Relaxed structures from a DFT study of the aqueous cleavage of the Ga-O bond of Ga(OH)2(H2O)-OGa(OH)2(H2O) (a cluster model of Ga2O3) by NH2OH (by its O); 3 further explicit waters

They can include metastable forms and fragments. Learned potentials proposed many of the starting structures.

The reactants' complex (2 Ga, 17 H, 1 N and 11 O atoms, singlet), relaxed in B3LYP-D4 in a continuum of water:
31
pbc="F F F"
O 1.895 -2.005 -0.604
Ga 0.312 -1.31 -1.291
O 0.734 -0.218 -2.733
O -1.046 -2.537 -1.553
O -0.271 -0.157 0.094
Ga 0.441 1.569 0.425
O 1.489 1.32 1.939
O -0.883 2.825 0.695
O 1.577 1.821 -1.032
O 3.844 0.799 -0.362
N 3.429 -0.124 0.612
O -3.119 1.808 1.824
O -2.356 -0.81 1.518
O -3.523 -2.004 -0.664
H 2.38 -2.539 -1.251
H -0.047 -0.008 -3.267
H -0.991 -2.967 -2.419
H -2.908 -1.224 0.81
H 1.788 2.155 2.33
H -1.134 3.265 -0.131
H -3.959 -2.851 -0.49
H 1.281 1.251 -1.781
H -1.06 -0.441 0.66
H 4.271 -0.489 1.073
H 2.884 -0.922 0.158
H -2.302 2.22 1.434
H -3.145 2.114 2.743
H 2.809 0.363 1.317
H -2.73 0.092 1.67
H -2.632 -2.24 -1.042
H 2.973 1.244 -0.681

The products' complex (2 Ga, 17 H, 1 N and 11 O atoms, singlet), relaxed in B3LYP-D4 in a continuum of water:
31
pbc="F F F"
O 0.685 -3.479 -1.779
Ga 0.245 -1.733 -1.355
O 0.111 -0.748 -2.927
O 1.549 -0.862 -0.31
O -1.285 -1.619 -0.279
Ga -0.944 1.479 1.253
O -1.305 3.126 1.947
O -2.094 1.018 -0.1
O 0.884 1.436 0.619
O -0.946 0.203 2.658
N -0.789 -1.159 2.365
O 1.129 3.004 -1.452
O 1.927 -1.804 2.197
O -0.964 1.712 -2.507
H 0.648 -4.052 -0.999
H -0.34 -1.244 -3.626
H 2.386 -0.769 -0.79
H 2.52 -1.192 2.657
H -0.593 3.444 2.522
H -1.972 0.055 -0.267
H 1.162 0.52 0.25
H 1.031 2.094 -0.137
H -1.93 -2.314 -0.479
H 0.218 -1.436 2.475
H -1.366 -1.701 3.021
H 0.886 3.926 -1.275
H 0.345 2.606 -1.929
H -1.072 -1.399 1.369
H 1.892 -1.479 1.26
H -0.577 0.824 -2.726
H -1.441 1.544 -1.656

An intermediate (2 Ga, 17 H, 1 N and 11 O atoms, singlet), relaxed in B3LYP-D4 in a continuum of water:
31
pbc="F F F"
O -3.324 0.57 0.383
Ga -1.605 1.061 -0.084
O -1.428 0.919 -1.926
O -0.938 2.675 0.532
O -0.381 -0.175 0.698
Ga 0.295 -1.839 0.114
O 1.967 -1.86 0.896
O -0.893 -3.216 0.356
O 1.733 2.569 0.57
O 0.405 -1.775 -1.781
N 0.797 -0.565 -2.37
O -3.456 -2.177 -0.134
O 1.135 0.866 2.614
O 2.844 0.311 -0.659
H -3.504 0.73 1.322
H -2.176 0.45 -2.327
H 0.749 2.72 0.482
H -1.376 3.434 0.119
H 2.442 -2.686 0.718
H 1.629 -0.155 -1.868
H 1.541 1.54 2.018
H 2.145 3.445 0.606
H 1.047 -0.75 -3.349
H -0.844 -3.585 1.251
H -0.02 0.112 -2.327
H -2.56 -2.531 0.066
H -3.407 -1.218 0.081
H 0.164 0.205 1.45
H 1.842 0.227 2.793
H 2.479 1.118 -0.232
H 2.694 -0.417 -0.012

An intermediate (2 Ga, 17 H, 1 N and 11 O atoms, singlet), relaxed in B3LYP-D4 in a continuum of water:
31
pbc="F F F"
O -3.552 0.939 0.058
Ga -1.797 0.488 -0.243
O -1.226 0.731 -2.008
O -0.775 1.94 0.586
O -1.251 -1.096 0.47
Ga 0.387 -1.866 0.16
O 1.798 -0.832 0.813
O 0.546 -3.585 0.813
O -0.06 1.394 3.036
O 0.726 -2.104 -1.719
N 0.843 -0.979 -2.544
O 0.876 2.48 -1.406
O -1.43 -0.935 3.121
O 2.814 0.532 -1.197
H -4.08 0.162 0.292
H -1.955 0.802 -2.642
H -0.029 2.23 -0.019
H -0.412 1.75 1.511
H 1.481 -0.215 1.491
H 0.926 -1.299 -3.517
H -0.529 0.526 3.17
H 0.876 1.221 3.224
H -0.001 -0.344 -2.454
H -0.251 -4.107 0.637
H 1.694 -0.428 -2.29
H 0.201 1.972 -1.907
H 1.651 1.872 -1.356
H -1.44 -1.035 2.123
H -2.355 -0.805 3.378
H 2.542 0.035 -0.368
H 3.782 0.555 -1.213
